Relaxed structures: Pm-3m CoAl(110) on I4/m Ti5Se4(100)

6 cells of CoAl(110) on 2 of Ti5Se4(100), with [1-12] along [001]; the film is strained by +1.0% and −1.0% in the plane and +0.1% along its normal. The learned potential PET-MAD placed the film on the substrate, for up to three pairs of terminations. DFT then relaxed up to 6 Å on each side of the interface, with the rest of the substrate held and the rest of the film rigid, and the same atoms of each slab alone.

The interface (36 Al, 36 Co, 24 Se and 30 Ti atoms), relaxed in r2SCAN+rVV10:
126
Lattice="6.9694 0 0 0 9.658 0 0 0 40.32" pbc="T T F"
Se 1.739 4.248 6.978
Se 5.224 4.248 6.978
Ti 3.48 5.902 7.902
Ti 6.965 5.902 7.902
Ti 3.481 3.107 8.507
Ti 6.966 3.107 8.507
Se 1.738 7.446 9.01
Se 5.222 7.446 9.01
Ti 1.739 4.814 9.641
Ti 5.224 4.814 9.641
Se 1.738 2.139 10.143
Se 5.223 2.139 10.143
Ti 3.48 6.719 10.837
Ti 6.965 6.719 10.837
Ti 3.482 3.562 11.47
Ti 6.966 3.562 11.47
Se 3.484 9.093 11.803
Se 6.968 9.093 11.803
Se 1.737 5.388 12.236
Se 5.222 5.388 12.236
Ti 1.742 1.233 12.552
Ti 5.227 1.233 12.552
Ti 1.742 7.787 13.18
Ti 5.227 7.787 13.18
Se 0 2.633 13.864
Se 3.485 2.633 13.864
Ti 0 0 14.419
Ti 3.485 0 14.419
Se 0 7.025 14.974
Se 3.485 7.025 14.974
Ti 1.742 1.871 15.659
Ti 5.227 1.871 15.659
Ti 1.748 8.387 16.32
Ti 5.222 8.39 16.315
Se 1.723 4.295 16.55
Se 5.237 4.306 16.546
Se 3.486 0.545 17.012
Se 6.967 0.53 17.007
Ti 3.466 6.11 17.447
Ti 0.009 6.165 17.415
Ti 6.957 2.916 17.931
Ti 3.492 2.966 17.923
Se 1.771 7.522 18.803
Se 5.193 7.487 18.799
Ti 1.702 4.815 19.087
Ti 5.268 4.792 19.097
Se 5.186 2.137 19.717
Se 1.779 2.161 19.694
Ti 6.952 6.864 20.569
Ti 0.011 3.394 21.023
Ti 3.497 6.979 21.052
Ti 3.474 3.415 21.269
Se 1.695 5.288 21.487
Se 5.284 5.262 21.488
Al 3.485 0.482 23.218
Al 1.158 8.57 23.2
Al 5.804 2.043 23.298
Co 3.474 7.732 23.328
Co 1.161 1.31 23.381
Al 5.783 6.996 23.392
Co 5.805 9.33 23.391
Co 3.493 2.877 23.469
Al 1.201 3.645 23.509
Co 5.853 4.441 23.481
Al 3.49 5.313 23.535
Co 1.108 6.161 23.454
Al 0.002 0.476 25.326
Al 4.648 8.548 25.346
Co 4.643 1.277 25.382
Al 2.309 2.057 25.392
Co 6.948 2.893 25.426
Al 4.65 3.683 25.421
Co 2.319 4.51 25.447
Al 0.002 5.315 25.417
Co 4.663 6.121 25.419
Al 2.33 6.95 25.372
Co 0.019 7.723 25.38
Co 2.323 9.337 25.352
Al 3.483 0.475 27.364
Co 1.152 1.282 27.373
Al 5.799 2.075 27.381
Co 3.477 2.893 27.383
Al 1.154 3.694 27.396
Co 5.808 4.505 27.395
Al 3.489 5.316 27.395
Co 1.168 6.12 27.387
Al 5.82 6.93 27.382
Co 3.493 7.726 27.367
Al 1.168 8.537 27.364
Co 5.814 9.329 27.365
Al 0.001 0.48 29.377
Co 4.647 1.285 29.368
Al 2.324 2.09 29.377
Co 0.001 2.895 29.368
Al 4.647 3.7 29.377
Co 2.324 4.505 29.368
Al 0.001 5.309 29.377
Co 4.647 6.114 29.368
Al 2.324 6.919 29.377
Co 0.001 7.724 29.368
Al 4.647 8.529 29.377
Co 2.324 9.334 29.368
Co 1.163 1.286 31.324
Co 3.486 2.896 31.324
Co 5.809 4.505 31.324
Co 1.163 6.115 31.324
Co 3.486 7.725 31.324
Co 5.809 9.334 31.324
Al 3.486 0.481 31.37
Al 5.809 2.091 31.37
Al 1.163 3.7 31.37
Al 3.486 5.31 31.37
Al 5.809 6.92 31.37
Al 1.163 8.529 31.37
Co 4.648 1.286 33.26
Co 0.002 2.896 33.26
Co 2.325 4.505 33.26
Co 4.648 6.115 33.26
Co 0.002 7.725 33.26
Co 2.325 9.334 33.26
Al 0.002 0.484 33.419
Al 2.325 2.094 33.419
Al 4.648 3.703 33.419
Al 0.002 5.313 33.419
Al 2.325 6.923 33.419
Al 4.648 8.532 33.419

The strained slab of Pm-3m CoAl(110) alone (36 Al and 36 Co atoms), relaxed in r2SCAN+rVV10:
72
Lattice="6.9694 0 0 0 9.658 0 0 0 24" pbc="T T F"
Al 3.482 0.475 6.91
Al 5.805 2.085 6.91
Al 1.159 3.694 6.91
Al 3.482 5.304 6.91
Al 5.805 6.914 6.91
Al 1.159 8.523 6.91
Co 1.159 1.28 7.103
Co 3.482 2.889 7.103
Co 5.805 4.499 7.103
Co 1.159 6.109 7.103
Co 3.482 7.718 7.103
Co 5.805 9.328 7.103
Al 6.966 0.475 8.999
Co 4.643 1.279 9.025
Al 2.32 2.084 8.999
Co 6.966 2.889 9.025
Al 4.643 3.694 8.999
Co 2.32 4.499 9.025
Al 6.966 5.304 8.999
Co 4.643 6.108 9.025
Al 2.32 6.913 8.999
Co 6.966 7.718 9.025
Al 4.643 8.523 8.999
Co 2.32 9.328 9.025
Al 3.482 0.474 10.993
Co 1.158 1.279 11.004
Al 5.805 2.084 10.993
Co 3.481 2.889 11.004
Al 1.158 3.694 10.993
Co 5.805 4.498 11.004
Al 3.482 5.303 10.993
Co 1.158 6.108 11.004
Al 5.805 6.913 10.993
Co 3.481 7.718 11.004
Al 1.158 8.523 10.993
Co 5.805 9.328 11.004
Al 6.966 0.474 12.996
Co 4.643 1.279 12.986
Al 2.319 2.083 12.996
Co 6.966 2.889 12.986
Al 4.643 3.693 12.996
Co 2.32 4.498 12.986
Al 6.966 5.303 12.996
Co 4.643 6.108 12.986
Al 2.319 6.912 12.996
Co 6.966 7.718 12.986
Al 4.643 8.522 12.996
Co 2.32 9.327 12.986
Co 1.159 1.279 14.943
Co 3.482 2.889 14.943
Co 5.805 4.499 14.943
Co 1.159 6.108 14.943
Co 3.482 7.718 14.943
Co 5.805 9.328 14.943
Al 3.482 0.474 14.989
Al 5.805 2.084 14.989
Al 1.159 3.694 14.989
Al 3.482 5.304 14.989
Al 5.805 6.913 14.989
Al 1.159 8.523 14.989
Co 4.644 1.28 16.879
Co 6.968 2.889 16.879
Co 2.321 4.499 16.879
Co 4.644 6.109 16.879
Co 6.968 7.718 16.879
Co 2.321 9.328 16.879
Al 6.967 0.477 17.038
Al 2.321 2.087 17.038
Al 4.644 3.697 17.038
Al 6.967 5.306 17.038
Al 2.321 6.916 17.038
Al 4.644 8.526 17.038
